Relaxed structures from a DFT study of N on O's site in amorphous Ga-Zn oxide (Ga:Zn = 1:1)

They can include metastable forms and reference structures, such as a clean host or a free molecule. Learned potentials proposed many of the starting structures, and made any amorphous part.

A periodic cell (Ga36NO89Zn36, charge -1), relaxed in HSE06:
162
Lattice="12.6926 0 0 0 12.6926 0 0 0 12.6926" pbc="T T T"
O 10.979 7.863 0.101
O 4.289 9.422 0.053
Zn 10.644 2.722 0.15
O 5.565 3.026 0.237
O 1.958 3.433 0.423
O 11.616 4.779 0.397
Ga 7.364 6.748 0.37
O 4.223 12.608 0.429
O 7.592 12.674 0.376
O 8.649 2.926 0.68
Ga 2.525 9.232 0.705
Ga 1.155 1.85 0.847
Zn 7.28 10.715 0.781
O 8.888 5.892 0.938
O 9.268 10.431 1.102
O 12.121 2.268 1.386
O 2.17 10.95 1.381
O 11.92 11.712 1.435
Ga 8.147 1.317 1.469
O 3.994 5.414 1.526
Ga 5.127 8.777 1.527
O 6.073 7.233 1.569
O 0.59 8.843 1.572
Ga 3.29 12.34 1.964
Ga 5.771 3.008 2.104
Zn 2.792 4.077 2.104
Ga 0.543 10.63 2.143
Ga 10.153 11.689 2.073
O 2.076 1.041 2.24
Zn 12.102 4.222 2.248
O 3.394 8.325 2.164
O 6.1 10.141 2.235
O 9.668 0.731 2.294
Zn 8.68 4.497 2.344
O 6.67 4.564 2.379
O 6.741 1.571 2.627
Ga 5.368 5.873 2.63
Ga 12.511 7.834 2.889
Zn 11.07 1.85 3.065
O 10.373 3.66 3.115
O 4.266 3.113 3.154
O 1.218 3.872 3.203
O 12.327 5.981 3.203
O 10.819 8.205 3.372
O 4.175 11.988 3.554
Ga 2.785 7.847 3.813
Zn 1.56 2.007 3.876
O 7.927 8.726 3.946
O 0.615 10.789 3.927
O 10.308 11.381 3.923
Zn 5.974 0.326 3.99
Ga 6.786 10.106 3.977
O 7.561 11.803 4.023
O 8.76 5.537 4.067
Zn 10.433 6.47 4.055
O 5.512 6.721 4.211
O 12.465 1.304 4.341
Ga 1.119 5.407 4.319
O 2.865 6.073 4.29
O 0.976 7.885 4.295
Zn 9.707 9.37 4.281
Zn 7.424 6.931 4.547
Zn 12.093 12.033 4.578
Ga 4.395 2.863 4.974
Zn 9.886 4.117 4.995
O 3.097 9.205 4.972
Ga 3.93 10.814 4.998
Ga 8.946 11.852 5.232
Zn 1.164 9.578 5.355
N 5.334 1.335 5.548
O 2.672 2.233 5.471
O 5.687 10.424 5.46
Zn 4.343 6.26 5.673
O 10.558 2.611 5.922
O 0.703 4.68 5.897
O 10.563 5.869 5.991
O 9.301 10.197 5.99
O 4.629 4.346 6.068
Ga 12.092 1.642 6.183
O 2.877 11.544 6.331
Zn 3.567 0.682 6.428
O 11.828 12.488 6.423
O 7.703 6.989 6.458
O 8.532 0.306 6.588
Ga 6.576 1.508 6.912
Zn 1.824 3.43 6.854
O 0.01 9.612 6.893
Zn 12.108 5.449 7.061
Ga 9.272 6.466 7.153
Zn 9.522 1.901 7.344
O 7.824 2.837 7.258
O 4.603 7.345 7.252
Zn 6.062 10.783 7.378
O 0.494 2.204 7.486
Ga 9.396 9.678 7.721
Ga 12.263 11.278 7.703
Zn 6.434 7.101 7.821
Ga 4.638 4.123 7.886
O 6.271 0.031 8.059
O 0.565 6.656 8.088
O 9.854 7.952 8.133
Ga 0.536 8.43 8.225
Ga 2.89 11.202 8.273
O 3.42 0.343 8.413
O 5.5 2.545 8.352
O 2.916 3.986 8.385
O 8.83 5.214 8.438
O 4.536 10.205 8.37
O 7.763 10.303 8.413
Zn 8.241 12.222 8.407
Ga 3.921 8.46 8.533
O 10.622 10.876 8.497
Ga 7.39 3.988 8.637
O 2.213 9.172 8.636
O 5.949 5.177 8.662
O 10.732 1.457 8.77
O 11.441 4.606 8.779
O 1.009 11.494 8.85
Zn 12.221 2.78 9.076
Ga 4.941 0.979 9.184
O 7.131 7.676 9.612
Zn 0.215 5.574 9.654
Ga 9.87 4.469 9.887
Zn 9.101 7.477 9.918
O 12.567 8.887 9.895
O 8.53 0.29 10.138
O 4.183 7.562 10.107
Ga 2.681 3.596 10.203
Zn 11.068 10.165 10.232
O 8.099 3.533 10.259
O 0.849 3.682 10.328
Zn 5.722 6.424 10.331
Zn 7.329 9.484 10.321
Ga 10.031 1.328 10.439
Ga 1.303 10.191 10.436
Zn 2.243 0.385 10.65
O 3.391 1.953 10.629
O 2.885 11.259 10.576
O 5.673 0.678 10.809
O 9.446 9.339 10.795
O 10.593 3.063 10.92
O 9.934 6.035 10.886
O 3.525 5.012 11.02
Zn 2.658 6.871 10.97
O 0.83 6.308 11.342
Ga 7.204 12.543 11.3
O 12.45 10.897 11.391
O 6.554 10.802 11.488
Zn 12.663 8.034 11.81
O 1.783 8.811 11.768
Zn 4.485 11.096 11.789
O 6.461 5.562 11.937
O 10.644 0.635 12.024
Zn 7.386 3.719 12.045
O 0.964 0.714 12.102
Zn 4.574 1.545 12.195
Zn 0.65 4.508 12.168
Ga 12.148 12.389 12.352
Zn 4.638 4.783 12.532
O 7.799 8.429 12.569
Ga 9.53 9.017 12.631
Ga 10.426 6.082 12.654
